Relaxed surfaces of Ca3YPt4 (I4/mmm)

Miller indices refer to the conventional cell with roughly a = 4.9 Å, c = 14.1 Å. A slab's termination, or an adsorbate's site, needn't be the most stable one. Unless it was free, the lattice is the bulk crystal's, which may come from another functional.

A (100) slab (12 Ca, 16 Pt and 4 Y atoms), relaxed in RPBE:
32
Lattice="5.0033 0 0 0 14.1903 0 0 0 22.8049" pbc="T T F"
Ca 0 0 7.441
Ca 0 3.561 7.598
Ca 0 10.629 7.598
Pt 2.502 5.495 7.831
Y 0 7.095 7.789
Pt 2.502 8.696 7.831
Pt 2.502 1.761 7.885
Pt 2.502 12.429 7.885
Pt 0 1.685 9.943
Pt 0 12.505 9.943
Y 2.502 0 10.097
Pt 0 5.397 10.083
Pt 0 8.793 10.083
Ca 2.502 3.61 10.175
Ca 2.502 10.581 10.175
Ca 2.502 7.095 10.297
Ca 0 0 12.507
Ca 0 3.485 12.63
Ca 0 10.705 12.63
Pt 2.502 1.698 12.722
Y 0 7.095 12.708
Pt 2.502 12.492 12.722
Pt 2.502 5.41 12.862
Pt 2.502 8.781 12.862
Pt 0 5.334 14.92
Pt 0 8.856 14.92
Y 2.502 0 15.016
Pt 0 1.601 14.974
Pt 0 12.59 14.974
Ca 2.502 3.534 15.207
Ca 2.502 10.656 15.207
Ca 2.502 7.095 15.364

A (100) slab with O added as an adsorbate (24 Ca, 1 O, 32 Pt and 8 Y atoms), relaxed in RPBE with the first 32 atoms held:
65
Lattice="10.0065 0 0 0 14.1903 0 0 0 22.8049" pbc="T T F"
Ca 0 0 6.191
Ca 5.003 0 6.191
Ca 0 3.561 6.348
Ca 5.003 3.561 6.348
Ca 0 10.629 6.348
Ca 5.003 10.629 6.348
Y 0 7.095 6.539
Y 5.003 7.095 6.539
Pt 2.502 1.761 6.635
Pt 7.505 1.761 6.635
Pt 2.502 5.495 6.581
Pt 7.505 5.495 6.581
Pt 2.502 8.696 6.581
Pt 7.505 8.696 6.581
Pt 2.502 12.429 6.635
Pt 7.505 12.429 6.635
Pt 0 1.685 8.693
Pt 5.003 1.685 8.693
Pt 0 12.505 8.693
Pt 5.003 12.505 8.693
Y 2.502 0 8.847
Y 7.505 0 8.847
Pt 0 5.397 8.833
Pt 5.003 5.397 8.833
Pt 0 8.793 8.833
Pt 5.003 8.793 8.833
Ca 2.502 3.61 8.925
Ca 7.505 3.61 8.925
Ca 2.502 10.581 8.925
Ca 7.505 10.581 8.925
Ca 2.502 7.095 9.047
Ca 7.505 7.095 9.047
Ca 0.016 3.527 11.337
Ca 0.003 10.702 11.324
Ca 5.001 14.179 11.257
Ca 9.995 14.177 11.262
Pt 2.508 1.651 11.374
Ca 4.971 3.489 11.402
Y 4.988 7.102 11.43
Ca 4.982 10.716 11.37
Pt 7.499 12.469 11.444
Y 10.001 7.117 11.455
Pt 2.487 12.516 11.458
Pt 7.581 1.742 11.571
Pt 2.489 5.413 11.642
Pt 7.488 5.425 11.603
Pt 2.491 8.791 11.608
Pt 7.486 8.791 11.594
Pt 9.654 1.732 13.617
Pt 9.969 5.345 13.629
Pt 9.978 8.938 13.64
Pt 5.075 1.527 13.686
Pt 4.957 5.418 13.668
Pt 4.975 8.827 13.652
Pt 9.974 12.445 13.66
Pt 4.963 12.62 13.733
Y 7.494 14.132 13.786
Y 2.388 0.104 13.889
Ca 7.415 10.646 13.933
Ca 2.528 10.694 13.925
Ca 7.361 3.572 13.98
Ca 2.495 3.501 14.083
Ca 2.428 7.117 14.101
Ca 7.511 7.116 14.087
O 1.408 1.717 14.808

A (100) slab with O added as an adsorbate (24 Ca, 1 O, 32 Pt and 8 Y atoms), relaxed in RPBE with the first 32 atoms held:
65
Lattice="10.0065 0 0 0 14.1903 0 0 0 22.8049" pbc="T T F"
Ca 0 0 6.191
Ca 5.003 0 6.191
Ca 0 3.561 6.348
Ca 5.003 3.561 6.348
Ca 0 10.629 6.348
Ca 5.003 10.629 6.348
Y 0 7.095 6.539
Y 5.003 7.095 6.539
Pt 2.502 1.761 6.635
Pt 7.505 1.761 6.635
Pt 2.502 5.495 6.581
Pt 7.505 5.495 6.581
Pt 2.502 8.696 6.581
Pt 7.505 8.696 6.581
Pt 2.502 12.429 6.635
Pt 7.505 12.429 6.635
Pt 0 1.685 8.693
Pt 5.003 1.685 8.693
Pt 0 12.505 8.693
Pt 5.003 12.505 8.693
Y 2.502 0 8.847
Y 7.505 0 8.847
Pt 0 5.397 8.833
Pt 5.003 5.397 8.833
Pt 0 8.793 8.833
Pt 5.003 8.793 8.833
Ca 2.502 3.61 8.925
Ca 7.505 3.61 8.925
Ca 2.502 10.581 8.925
Ca 7.505 10.581 8.925
Ca 2.502 7.095 9.047
Ca 7.505 7.095 9.047
Ca 0.017 0.004 11.268
Ca 4.991 0.007 11.264
Ca 0.015 3.473 11.345
Ca 4.989 3.471 11.35
Pt 2.502 1.672 11.437
Pt 7.508 1.73 11.411
Y 0.011 7.094 11.443
Y 4.993 7.094 11.44
Ca 0.024 10.713 11.379
Ca 4.983 10.715 11.381
Pt 7.514 12.485 11.384
Pt 2.506 12.528 11.451
Pt 2.502 5.395 11.606
Pt 7.505 5.402 11.589
Pt 2.502 8.8 11.644
Pt 7.505 8.763 11.594
Pt 0.003 5.303 13.629
Pt 5 5.312 13.63
Pt 5.005 8.82 13.645
Pt 10.004 8.828 13.642
Pt 5.252 12.598 13.647
Y 7.508 0.031 13.734
Pt 5.011 1.64 13.706
Pt 10.001 1.655 13.698
Pt 9.737 12.576 13.654
Ca 2.507 3.476 13.908
Ca 7.499 3.53 13.923
Ca 7.495 10.658 13.937
Ca 2.497 7.073 14.086
Ca 7.508 7.085 14.082
Y 2.494 14.053 14.063
Ca 2.506 10.695 14.227
O 2.386 12.507 15.31

A (100) slab (24 Ca, 32 Pt and 8 Y atoms), relaxed in RPBE with the first 32 atoms held:
64
Lattice="10.0065 0 0 0 14.1903 0 0 0 22.8049" pbc="T T F"
Ca 0 0 6.191
Ca 5.003 0 6.191
Ca 0 3.561 6.348
Ca 5.003 3.561 6.348
Ca 0 10.629 6.348
Ca 5.003 10.629 6.348
Y 0 7.095 6.539
Y 5.003 7.095 6.539
Pt 2.502 1.761 6.635
Pt 7.505 1.761 6.635
Pt 2.502 5.495 6.581
Pt 7.505 5.495 6.581
Pt 2.502 8.696 6.581
Pt 7.505 8.696 6.581
Pt 2.502 12.429 6.635
Pt 7.505 12.429 6.635
Pt 0 1.685 8.693
Pt 5.003 1.685 8.693
Pt 0 12.505 8.693
Pt 5.003 12.505 8.693
Y 2.502 0 8.847
Y 7.505 0 8.847
Pt 0 5.397 8.833
Pt 5.003 5.397 8.833
Pt 0 8.793 8.833
Pt 5.003 8.793 8.833
Ca 2.502 3.61 8.925
Ca 7.505 3.61 8.925
Ca 2.502 10.581 8.925
Ca 7.505 10.581 8.925
Ca 2.502 7.095 9.047
Ca 7.505 7.095 9.047
Ca 5.003 0 11.25
Ca 0 0 11.252
Ca 0 3.486 11.366
Ca 5.003 3.487 11.376
Y 5.003 7.095 11.448
Ca 0 10.704 11.365
Ca 5.002 10.703 11.377
Pt 2.5 1.7 11.474
Pt 7.505 1.7 11.468
Y -0.001 7.095 11.458
Pt 2.5 12.49 11.469
Pt 7.505 12.491 11.471
Pt 2.501 5.412 11.615
Pt 7.505 5.412 11.616
Pt 2.5 8.777 11.616
Pt 7.505 8.778 11.616
Pt 0.003 1.623 13.712
Pt 5.006 1.582 13.713
Pt 0.001 5.313 13.657
Pt 5.004 5.35 13.664
Pt 5.003 8.84 13.664
Pt -0.001 8.877 13.656
Pt 0.004 12.566 13.71
Pt 5.005 12.609 13.714
Y 7.528 0.002 13.756
Y 2.483 14.188 13.756
Ca 2.522 3.533 13.947
Ca 7.489 3.532 13.946
Ca 2.519 10.657 13.946
Ca 7.486 10.658 13.946
Ca 2.487 7.095 14.106
Ca 7.519 7.096 14.107

A (100) slab with OH added as an adsorbate (24 Ca, 1 H, 1 O, 32 Pt and 8 Y atoms), relaxed in RPBE with the first 32 atoms held:
66
Lattice="10.0065 0 0 0 14.1903 0 0 0 22.8049" pbc="T T F"
Ca 0 0 6.191
Ca 5.003 0 6.191
Ca 0 3.561 6.348
Ca 5.003 3.561 6.348
Ca 0 10.629 6.348
Ca 5.003 10.629 6.348
Y 0 7.095 6.539
Y 5.003 7.095 6.539
Pt 2.502 1.761 6.635
Pt 7.505 1.761 6.635
Pt 2.502 5.495 6.581
Pt 7.505 5.495 6.581
Pt 2.502 8.696 6.581
Pt 7.505 8.696 6.581
Pt 2.502 12.429 6.635
Pt 7.505 12.429 6.635
Pt 0 1.685 8.693
Pt 5.003 1.685 8.693
Pt 0 12.505 8.693
Pt 5.003 12.505 8.693
Y 2.502 0 8.847
Y 7.505 0 8.847
Pt 0 5.397 8.833
Pt 5.003 5.397 8.833
Pt 0 8.793 8.833
Pt 5.003 8.793 8.833
Ca 2.502 3.61 8.925
Ca 7.505 3.61 8.925
Ca 2.502 10.581 8.925
Ca 7.505 10.581 8.925
Ca 2.502 7.095 9.047
Ca 7.505 7.095 9.047
Ca 4.99 0.013 11.238
Ca 0.018 0.002 11.25
Ca 4.997 10.691 11.334
Pt 7.504 1.734 11.427
Ca 0.023 3.472 11.376
Ca 4.983 3.481 11.352
Y 0.014 7.102 11.445
Ca 0.022 10.712 11.391
Pt 7.507 12.489 11.382
Pt 2.502 1.659 11.497
Y 4.996 7.088 11.456
Pt 2.501 5.406 11.619
Pt 7.512 5.404 11.603
Pt 2.508 8.806 11.649
Pt 7.51 8.76 11.601
Pt 2.521 12.503 11.556
Pt 5.014 5.29 13.642
Pt 4.996 8.867 13.642
Pt 5.163 12.535 13.577
Y 7.445 0.027 13.716
Pt 0.067 1.542 13.718
Pt 4.958 1.66 13.701
Pt 0 5.351 13.651
Pt 0.031 8.836 13.664
Pt 9.74 12.639 13.655
Ca 2.468 3.493 13.944
Ca 7.545 3.53 13.926
Ca 7.515 10.658 13.928
Y 2.574 14.072 13.991
Ca 2.528 7.089 14.102
Ca 7.491 7.094 14.092
Ca 2.526 10.713 14.145
O 2.353 12.535 15.59
H 1.5 12.571 16.057

A (100) slab with OH added as an adsorbate (24 Ca, 1 H, 1 O, 32 Pt and 8 Y atoms), relaxed in RPBE with the first 32 atoms held:
66
Lattice="10.0065 0 0 0 14.1903 0 0 0 22.8049" pbc="T T F"
Ca 0 0 6.191
Ca 5.003 0 6.191
Ca 0 3.561 6.348
Ca 5.003 3.561 6.348
Ca 0 10.629 6.348
Ca 5.003 10.629 6.348
Y 0 7.095 6.539
Y 5.003 7.095 6.539
Pt 2.502 1.761 6.635
Pt 7.505 1.761 6.635
Pt 2.502 5.495 6.581
Pt 7.505 5.495 6.581
Pt 2.502 8.696 6.581
Pt 7.505 8.696 6.581
Pt 2.502 12.429 6.635
Pt 7.505 12.429 6.635
Pt 0 1.685 8.693
Pt 5.003 1.685 8.693
Pt 0 12.505 8.693
Pt 5.003 12.505 8.693
Y 2.502 0 8.847
Y 7.505 0 8.847
Pt 0 5.397 8.833
Pt 5.003 5.397 8.833
Pt 0 8.793 8.833
Pt 5.003 8.793 8.833
Ca 2.502 3.61 8.925
Ca 7.505 3.61 8.925
Ca 2.502 10.581 8.925
Ca 7.505 10.581 8.925
Ca 2.502 7.095 9.047
Ca 7.505 7.095 9.047
Ca 0.005 0.003 11.247
Ca 4.998 0.001 11.248
Ca 0.015 3.495 11.372
Ca 4.988 3.499 11.374
Y 0.006 7.095 11.435
Y 4.997 7.098 11.443
Ca 0.026 10.711 11.367
Ca 4.977 10.71 11.374
Pt 7.505 12.505 11.444
Pt 2.503 1.697 11.475
Pt 7.503 1.712 11.456
Pt 2.502 12.479 11.483
Pt 7.505 5.385 11.592
Pt 7.505 8.79 11.566
Pt 2.502 5.462 11.677
Pt 2.502 8.775 11.694
Pt 0.012 5.33 13.649
Pt 5.163 8.87 13.569
Pt 9.881 8.868 13.558
Y 7.502 0.007 13.737
Pt 0.004 1.602 13.705
Pt 4.999 1.605 13.703
Pt 4.987 5.338 13.657
Pt 5.003 12.591 13.715
Pt 10.003 12.602 13.709
Y 2.505 14.17 13.75
Ca 7.505 3.54 13.934
Ca 7.516 10.678 13.919
Ca 2.501 3.549 13.952
Ca 7.513 7.084 14.075
Ca 2.484 10.553 14.242
Ca 2.489 7.213 14.347
O 2.59 8.939 15.815
H 3.162 8.977 16.595

A (100) slab with OH added as an adsorbate (24 Ca, 1 H, 1 O, 32 Pt and 8 Y atoms), relaxed in RPBE with the first 32 atoms held:
66
Lattice="10.0065 0 0 0 14.1903 0 0 0 22.8049" pbc="T T F"
Ca 0 0 6.191
Ca 5.003 0 6.191
Ca 0 3.561 6.348
Ca 5.003 3.561 6.348
Ca 0 10.629 6.348
Ca 5.003 10.629 6.348
Y 0 7.095 6.539
Y 5.003 7.095 6.539
Pt 2.502 1.761 6.635
Pt 7.505 1.761 6.635
Pt 2.502 5.495 6.581
Pt 7.505 5.495 6.581
Pt 2.502 8.696 6.581
Pt 7.505 8.696 6.581
Pt 2.502 12.429 6.635
Pt 7.505 12.429 6.635
Pt 0 1.685 8.693
Pt 5.003 1.685 8.693
Pt 0 12.505 8.693
Pt 5.003 12.505 8.693
Y 2.502 0 8.847
Y 7.505 0 8.847
Pt 0 5.397 8.833
Pt 5.003 5.397 8.833
Pt 0 8.793 8.833
Pt 5.003 8.793 8.833
Ca 2.502 3.61 8.925
Ca 7.505 3.61 8.925
Ca 2.502 10.581 8.925
Ca 7.505 10.581 8.925
Ca 2.502 7.095 9.047
Ca 7.505 7.095 9.047
Ca 0.032 0 11.269
Ca 4.968 0 11.267
Ca 0.01 3.478 11.347
Ca 4.991 3.481 11.344
Ca 0.01 10.712 11.347
Ca 4.991 10.709 11.344
Pt 7.502 1.69 11.424
Pt 7.502 12.5 11.424
Pt 2.5 1.679 11.538
Y 0.004 7.095 11.451
Y 4.997 7.095 11.452
Pt 2.5 12.511 11.538
Pt 2.501 5.409 11.618
Pt 7.505 5.416 11.602
Pt 2.501 8.782 11.618
Pt 7.505 8.774 11.602
Pt 9.946 1.649 13.649
Pt 5.056 1.66 13.646
Pt 0.001 5.319 13.641
Pt 4.99 5.319 13.641
Pt 0.001 8.872 13.641
Pt 4.99 8.871 13.641
Pt 5.056 12.53 13.646
Pt 9.946 12.542 13.649
Y 7.497 0 13.733
Ca 7.504 3.523 13.924
Ca 7.504 10.667 13.924
Ca 2.495 3.519 13.954
Ca 2.495 10.671 13.954
Y 2.516 0 14.131
Ca 2.497 7.095 14.099
Ca 7.5 7.095 14.091
O 2.463 0 16.184
H 2.058 0 17.058

A (114) slab with O added as an adsorbate (12 Ca, 1 O, 16 Pt and 4 Y atoms), relaxed in RPBE with the first 16 atoms held:
33
Lattice="7.0757 0 0 3.5378 10.0203 0 0 0 22.9385" pbc="T T F"
Ca 7.076 0.104 6.247
Ca 3.538 5.023 6.385
Ca 7.076 5.01 6.439
Pt 1.971 2.41 6.64
Pt 5.104 2.41 6.64
Y 7.076 9.974 6.634
Pt 5.29 7.586 6.685
Pt 8.861 7.586 6.685
Pt 5.2 9.989 8.803
Pt 8.951 9.989 8.803
Ca 7.076 2.51 8.906
Pt 5.307 5.092 8.892
Pt 8.844 5.092 8.892
Y 3.538 7.542 8.965
Ca 7.076 7.51 9.027
Ca 3.538 2.556 9.104
Ca 7.056 9.994 11.312
Ca 3.517 5 11.425
Ca 0.017 0.025 11.46
Pt 5.407 2.589 11.54
Y 7.097 4.998 11.465
Pt 5.294 7.417 11.512
Pt 8.837 7.55 11.629
Pt 1.658 2.538 11.653
Pt 8.766 9.68 13.64
Pt 1.885 0.081 13.682
Pt 5.346 4.994 13.689
Pt 1.739 4.895 13.762
Y 3.651 2.454 13.919
Ca 3.539 7.414 14.01
Ca 7.046 7.438 14.076
Ca 7.045 2.363 14.277
O 5.165 1.369 14.893
